Relaxed structures: P42/mnm GeO2(100) on P21/c SrNb2O6(101)

6 cells of GeO2(100) on 1 of SrNb2O6(101), with [001] along [010]; the film is strained by +2.0% and −2.9% in the plane and +0.3% along its normal. The learned potential PET-MAD placed the film on the substrate, for up to three pairs of terminations. DFT then relaxed up to 6 Å on each side of the interface, with the rest of the substrate held and the rest of the film rigid, and the same atoms of each slab alone.

The interface (48 Ge, 24 Nb, 168 O and 12 Sr atoms), relaxed in r2SCAN+rVV10:
252
Lattice="5.5864 0 0 0 13.4617 0 0 0 50.4" pbc="T T F"
O 3.034 0.455 6.71
O 4.657 6.915 7.133
O 0.658 4.103 7.553
O 3.691 10.935 7.65
O 1.752 8.815 7.742
Sr 2.811 5.279 8.133
Nb 2.613 1.32 8.15
O 3.663 2.916 8.209
Nb 0.166 7.807 8.217
O 0.697 1.449 8.397
Sr 5.271 12.523 8.644
Nb 5.558 3.25 8.947
Nb 2.904 9.946 8.877
O 4.668 8.914 9.22
O 0.957 6.524 9.279
O 3.136 0.128 9.468
O 1.516 11.08 9.578
O 4.479 4.789 9.884
O 1.304 3.925 10.147
O 3.954 11.172 10.376
O 2.469 8.633 10.664
O 4.81 2.101 10.763
O 0.781 13.227 10.984
Nb 0.229 5.597 11.056
Nb 2.584 12.289 11.082
Sr 0.175 9.726 11.411
O 4.845 7.161 11.504
O 2.072 6.016 11.693
Sr 3.04 3.604 11.864
Nb 5.392 0.97 12.091
Nb 2.94 7.653 12.162
O 3.576 13.447 12.181
O 1.998 11.125 12.424
O 5.401 4.557 12.532
O 1.228 2.045 12.794
O 4.015 9.247 13.118
O 1.571 8.473 13.221
O 4.359 2.213 13.545
O 0.185 13.163 13.807
O 3.589 6.595 13.915
Nb 2.64 10.111 14.149
Nb 0.193 3.32 14.211
O 2.009 4.271 14.177
Sr 2.595 0.672 14.499
O 3.548 11.686 14.677
O 0.755 10.549 14.804
Sr 5.388 8.102 14.982
O 4.802 4.503 15.304
Nb 2.986 5.454 15.27
Nb 5.433 12.124 15.332
O 0.795 2.179 15.566
O 2.978 9.072 15.674
O 1.566 6.56 15.936
O 4.364 0.301 16.26
O 1.222 12.988 16.363
O 4.021 6.729 16.687
O 2.608 4.217 16.949
O 4.791 11.11 17.057
Nb 0.153 1.165 17.291
O 0.784 8.787 17.319
Nb 2.6 7.836 17.353
Sr 0.198 5.188 17.641
O 4.831 2.741 17.819
O 2.038 1.603 17.946
Sr 2.991 12.617 18.124
O 3.577 9.018 18.446
Nb 5.394 9.97 18.412
Nb 2.946 3.179 18.474
O 1.998 6.695 18.708
O 5.401 0.127 18.816
O 1.228 11.076 19.078
O 4.015 4.817 19.402
O 1.571 4.043 19.505
O 4.359 11.245 19.829
O 0.202 8.713 20.134
O 3.496 2.116 20.167
O 1.999 13.192 20.446
Nb 2.649 5.634 20.471
Nb 0.153 12.405 20.534
Sr 2.566 9.774 20.82
Sr 5.373 3.41 20.962
O 0.79 6.103 21.134
O 3.57 7.194 21.087
O 4.777 0.106 21.601
Nb 2.842 1.034 21.583
Nb 5.455 7.677 21.635
O 3.061 4.501 21.91
O 0.646 11.203 21.932
O 1.34 1.936 21.998
O 4.338 9.3 22.602
O 1.177 8.627 22.706
O 2.448 13.127 23.119
O 3.709 2.199 23.173
O 5.411 4.105 23.18
O 5.113 6.762 23.549
Nb 0.087 10.199 23.603
Nb 3.353 3.941 23.876
O 2.325 5.823 23.861
Sr 0.321 1.118 24.001
O 2.006 10.504 24.145
O 4.77 11.911 24.16
Nb 0.549 5.379 24.273
Sr 3.064 8.048 24.41
Nb 2.895 12.1 24.588
O 1.827 3.59 24.773
O 5.048 9.332 25.254
O 4.586 4.544 25.451
O 2.044 13.296 25.717
O 0.67 6.32 26.187
O 0.58 1.864 26.334
O 3.532 1.87 26.313
O 3.318 6.555 26.409
O 3.425 11.061 26.398
O 0.765 11.109 26.487
Ge 4.913 10.163 26.999
Ge 2.062 1.106 27.092
Ge 4.728 5.588 27.056
Ge 4.838 1.298 27.392
Ge 1.996 5.781 27.363
Ge 2.063 10.342 27.421
O 0.667 9.168 27.936
O 3.445 9.181 27.87
O 0.592 4.728 27.968
O 3.373 4.71 27.993
O 0.642 0.246 28.089
O 3.455 0.244 28.097
O 4.826 7.016 28.55
O 2.027 2.546 28.594
O 4.822 2.586 28.646
O 2.002 7.031 28.641
O 4.838 11.504 28.64
O 2.071 11.519 28.737
Ge 0.647 3.448 29.447
Ge 0.604 7.942 29.423
Ge 3.448 7.934 29.397
Ge 3.401 3.437 29.455
Ge 0.629 12.437 29.463
Ge 3.473 12.437 29.487
O 2.033 8.832 30.239
O 2.025 4.346 30.296
O 4.816 4.34 30.287
O 4.819 8.823 30.272
O 2.046 13.29 30.353
O 4.838 13.303 30.36
O 0.641 2.09 30.8
O 3.43 2.08 30.793
O 0.633 6.574 30.789
O 3.435 6.571 30.782
O 0.64 11.049 30.811
O 3.442 11.053 30.817
Ge 2.036 1.223 31.66
Ge 4.829 1.223 31.66
Ge 2.036 5.71 31.66
Ge 4.829 5.71 31.66
Ge 2.036 10.197 31.66
Ge 4.829 10.197 31.66
O 0.64 0.394 32.555
O 3.433 0.394 32.555
O 0.64 4.881 32.555
O 3.433 4.881 32.555
O 0.64 9.368 32.555
O 3.433 9.368 32.555
O 2.036 2.638 32.972
O 4.829 2.638 32.972
O 2.036 7.125 32.972
O 4.829 7.125 32.972
O 2.036 11.612 32.972
O 4.829 11.612 32.972
Ge 0.64 3.465 33.868
Ge 3.433 3.465 33.868
Ge 0.64 7.952 33.868
Ge 3.433 7.952 33.868
Ge 0.64 12.439 33.868
Ge 3.433 12.439 33.868
O 2.036 4.295 34.761
O 4.829 4.295 34.761
O 2.036 8.782 34.761
O 4.829 8.782 34.761
O 2.036 13.269 34.761
O 4.829 13.269 34.761
O 0.639 2.051 35.18
O 3.433 2.051 35.18
O 0.639 6.538 35.18
O 3.433 6.538 35.18
O 0.639 11.026 35.18
O 3.433 11.026 35.18
Ge 2.036 1.223 36.074
Ge 4.829 1.223 36.074
Ge 2.036 5.71 36.074
Ge 4.829 5.71 36.074
Ge 2.036 10.197 36.074
Ge 4.829 10.197 36.074
O 0.64 0.394 36.969
O 3.433 0.394 36.969
O 0.64 4.881 36.969
O 3.433 4.881 36.969
O 0.64 9.368 36.969
O 3.433 9.368 36.969
O 2.036 2.638 37.385
O 4.829 2.638 37.385
O 2.036 7.125 37.385
O 4.829 7.125 37.385
O 2.036 11.612 37.385
O 4.829 11.612 37.385
Ge 0.64 3.465 38.281
Ge 3.433 3.465 38.281
Ge 0.64 7.952 38.281
Ge 3.433 7.952 38.281
Ge 0.64 12.439 38.281
Ge 3.433 12.439 38.281
O 2.036 4.309 39.16
O 4.829 4.309 39.16
O 2.036 8.796 39.16
O 4.829 8.796 39.16
O 2.036 13.283 39.16
O 4.829 13.283 39.16
O 0.642 2.064 39.618
O 3.435 2.064 39.618
O 0.642 6.551 39.618
O 3.435 6.551 39.618
O 0.642 11.039 39.618
O 3.435 11.039 39.618
Ge 2.038 1.22 40.492
Ge 4.831 1.22 40.492
Ge 2.038 5.707 40.492
Ge 4.831 5.707 40.492
Ge 2.038 10.194 40.492
Ge 4.831 10.194 40.492
O 0.641 0.302 41.328
O 3.434 0.302 41.328
O 0.641 4.789 41.328
O 3.434 4.789 41.328
O 0.641 9.276 41.328
O 3.434 9.276 41.328
O 2.038 2.464 41.901
O 4.831 2.464 41.901
O 2.038 6.951 41.901
O 4.831 6.951 41.901
O 2.038 11.438 41.901
O 4.831 11.438 41.901
Ge 0.639 3.536 42.685
Ge 3.433 3.536 42.685
Ge 0.639 8.023 42.685
Ge 3.433 8.023 42.685
Ge 0.639 12.51 42.685
Ge 3.433 12.51 42.685
O 2.036 4.052 43.679
O 4.829 4.052 43.679
O 2.036 8.539 43.679
O 4.829 8.539 43.679
O 2.036 13.026 43.679
O 4.829 13.026 43.679

The strained slab of P42/mnm GeO2(100) alone (48 Ge and 96 O atoms), relaxed in r2SCAN+rVV10:
144
Lattice="5.5864 0 0 0 13.4617 0 0 0 30.72" pbc="T T F"
O 0.635 1.779 6.662
O 3.428 1.779 6.662
O 0.635 6.268 6.663
O 3.428 6.269 6.662
O 0.635 10.756 6.662
O 3.429 10.757 6.662
Ge 2.031 1.259 7.654
Ge 4.824 1.259 7.653
Ge 2.032 5.747 7.653
Ge 4.825 5.748 7.654
Ge 2.032 10.235 7.652
Ge 4.825 10.235 7.653
O 0.635 0.185 8.438
O 3.428 0.185 8.437
O 0.635 4.676 8.438
O 3.429 4.675 8.439
O 0.636 9.162 8.438
O 3.429 9.163 8.439
O 2.031 2.51 9.011
O 4.824 2.51 9.009
O 2.033 6.998 9.009
O 4.826 6.999 9.011
O 2.033 11.487 9.008
O 4.825 11.488 9.008
Ge 0.634 3.429 9.842
Ge 3.429 3.428 9.842
Ge 0.637 7.917 9.842
Ge 3.429 7.916 9.842
Ge 0.636 12.403 9.842
Ge 3.429 12.403 9.843
O 2.031 4.274 10.719
O 4.824 4.275 10.719
O 2.033 8.764 10.718
O 4.826 8.762 10.718
O 2.032 13.249 10.719
O 4.826 13.249 10.719
O 0.637 2.031 11.175
O 3.43 2.031 11.175
O 0.636 6.518 11.175
O 3.43 6.518 11.174
O 0.637 11.006 11.176
O 3.43 11.005 11.174
Ge 2.033 1.187 12.05
Ge 4.827 1.187 12.05
Ge 2.033 5.674 12.05
Ge 4.827 5.674 12.05
Ge 2.033 10.161 12.05
Ge 4.827 10.161 12.05
O 0.637 0.358 12.945
O 3.43 0.358 12.945
O 0.637 4.845 12.945
O 3.43 4.845 12.945
O 0.637 9.332 12.945
O 3.43 9.332 12.945
O 2.033 2.602 13.361
O 4.827 2.602 13.361
O 2.033 7.089 13.361
O 4.827 7.089 13.361
O 2.033 11.576 13.361
O 4.827 11.576 13.361
Ge 0.637 3.429 14.257
Ge 3.43 3.429 14.257
Ge 0.637 7.916 14.257
Ge 3.43 7.916 14.257
Ge 0.637 12.403 14.257
Ge 3.43 12.403 14.257
O 2.033 4.259 15.151
O 4.827 4.259 15.151
O 2.033 8.746 15.151
O 4.827 8.746 15.151
O 2.033 13.233 15.151
O 4.827 13.233 15.151
O 0.637 2.015 15.569
O 3.43 2.015 15.569
O 0.637 6.503 15.569
O 3.43 6.503 15.569
O 0.637 10.99 15.569
O 3.43 10.99 15.569
Ge 2.033 1.187 16.463
Ge 4.827 1.187 16.463
Ge 2.033 5.674 16.463
Ge 4.827 5.674 16.463
Ge 2.033 10.161 16.463
Ge 4.827 10.161 16.463
O 0.637 0.358 17.358
O 3.43 0.358 17.358
O 0.637 4.845 17.358
O 3.43 4.845 17.358
O 0.637 9.332 17.358
O 3.43 9.332 17.358
O 2.033 2.602 17.775
O 4.827 2.602 17.775
O 2.033 7.089 17.775
O 4.827 7.089 17.775
O 2.033 11.576 17.775
O 4.827 11.576 17.775
Ge 0.637 3.429 18.671
Ge 3.43 3.429 18.671
Ge 0.637 7.916 18.671
Ge 3.43 7.916 18.671
Ge 0.637 12.403 18.671
Ge 3.43 12.403 18.671
O 2.033 4.273 19.55
O 4.826 4.273 19.55
O 2.033 8.76 19.55
O 4.826 8.76 19.55
O 2.033 13.247 19.55
O 4.826 13.247 19.55
O 0.639 2.028 20.008
O 3.432 2.028 20.008
O 0.639 6.515 20.008
O 3.432 6.515 20.008
O 0.639 11.003 20.008
O 3.432 11.003 20.008
Ge 2.035 1.184 20.882
Ge 4.828 1.184 20.882
Ge 2.035 5.671 20.882
Ge 4.828 5.671 20.882
Ge 2.035 10.158 20.882
Ge 4.828 10.158 20.882
O 0.638 0.266 21.718
O 3.432 0.266 21.718
O 0.638 4.753 21.718
O 3.432 4.753 21.718
O 0.638 9.24 21.718
O 3.432 9.24 21.718
O 2.035 2.428 22.291
O 4.829 2.428 22.291
O 2.035 6.915 22.291
O 4.829 6.915 22.291
O 2.035 11.402 22.291
O 4.829 11.402 22.291
Ge 0.637 3.5 23.075
Ge 3.43 3.5 23.075
Ge 0.637 7.987 23.075
Ge 3.43 7.987 23.075
Ge 0.637 12.474 23.075
Ge 3.43 12.474 23.075
O 2.033 4.016 24.069
O 4.826 4.016 24.069
O 2.033 8.503 24.069
O 4.826 8.503 24.069
O 2.033 12.99 24.069
O 4.826 12.99 24.069
